Relaxed crystal structures

NbSe2 (P63/mmc), relaxed in vdW-DF3-opt2:
{"group": "P6_3/mmc", "cell": {"a": 3.447, "c": 12.407}, "sites": [["Nb", "2b", 0, 0, 0.25], ["Se", "4f", "1/3", "2/3", 0.1145]]}

Sr (Fm-3m), relaxed in vdW-DF3-opt2:
{"group": "Fm-3m", "cell": {"a": 5.917}, "sites": [["Sr", "4a", 0, 0, 0]]}

Y3C (R-3m), relaxed in vdW-DF3-opt2:
{"group": "R-3m", "cell": {"a": 3.56, "c": 27.128}, "sites": [["C", "3a", 0, 0, 0], ["Y", "3b", 0, 0, 0.5], ["Y", "6c", 0, 0, 0.2835]]}

Y3C (P-3m1), relaxed in vdW-DF3-opt2:
{"group": "P-3m1", "cell": {"a": 3.572, "c": 8.99}, "sites": [["C", "1a", 0, 0, 0], ["Y", "1b", 0, 0, 0.5], ["Y", "2d", "1/3", "2/3", 0.1493]]}
